Relaxed crystal structures

Y5Mo2O12 (C2/m), relaxed in r2SCAN:
{"group": "C2/m", "cell": {"a": 12.26, "b": 5.711, "c": 7.514, "beta": 108.06}, "sites": [["Y", "2a", 0, 0, 0], ["Y", "4i", 0.306, 0, 0.1396], ["Y", "4i", 0.3151, 0, 0.6777], ["Mo", "4h", 0, 0.2165, 0.5], ["O", "4i", 0.0001, 0, 0.2952], ["O", "4i", 0.4992, 0, 0.3181], ["O", "8j", 0.155, 0.2521, 0.0754], ["O", "8j", 0.1631, 0.2554, 0.5819]]}

Ba2CoMoO6 (Fm-3m), relaxed in r2SCAN:
{"group": "Fm-3m", "cell": {"a": 8.078}, "sites": [["Ba", "8c", 0.25, 0.25, 0.25], ["Co", "4a", 0, 0, 0], ["Mo", "4b", 0.5, 0.5, 0.5], ["O", "24e", 0.2609, 0, 0]]}

Mo4FeB3 (I4/mcm), relaxed in r2SCAN:
{"group": "I4/mcm", "cell": {"a": 5.698, "c": 10.97}, "sites": [["Mo", "16l", 0.1736, 0.6736, 0.144], ["Fe", "4c", 0, 0, 0], ["B", "4a", 0, 0, 0.25], ["B", "8h", 0.3829, 0.8829, 0]]}

WMo7 (Im-3m), relaxed in r2SCAN:
{"group": "Im-3m", "cell": {"a": 6.31}, "sites": [["W", "2a", 0, 0, 0], ["Mo", "6b", 0, 0.5, 0.5], ["Mo", "8c", 0.25, 0.25, 0.25]]}

MoMn3B4 (Pm), relaxed in r2SCAN:
{"group": "Pm", "cell": {"a": 4.282, "b": 2.997, "c": 5.646, "beta": 90.41}, "sites": [["Mo", "1a", 0, 0, 0], ["Mn", "1a", 0.2506, 0, 0.4988], ["Mn", "1b", 0.4945, 0.5, 0.1519], ["Mn", "1b", 0.7502, 0.5, 0.6471], ["B", "1a", 0.4929, 0, 0.8508], ["B", "1a", 0.7573, 0, 0.3647], ["B", "1b", 0.2785, 0.5, 0.783], ["B", "1b", 0.9784, 0.5, 0.3025]]}

MoMn3B4 (Pm), relaxed in r2SCAN:
{"group": "Pm", "cell": {"a": 6.095, "b": 2.998, "c": 4.268, "beta": 111.02}, "sites": [["Mo", "1a", 0.0725, 0, 0.29], ["Mn", "1a", 0.5739, 0, 0.2951], ["Mn", "1b", 0.9246, 0.5, 0.7146], ["Mn", "1b", 0.4308, 0.5, 0.7194], ["B", "1a", 0.2231, 0, 0.8713], ["B", "1a", 0.7109, 0, 0.8671], ["B", "1b", 0.7733, 0.5, 0.1265], ["B", "1b", 0.2894, 0.5, 0.1266]]}
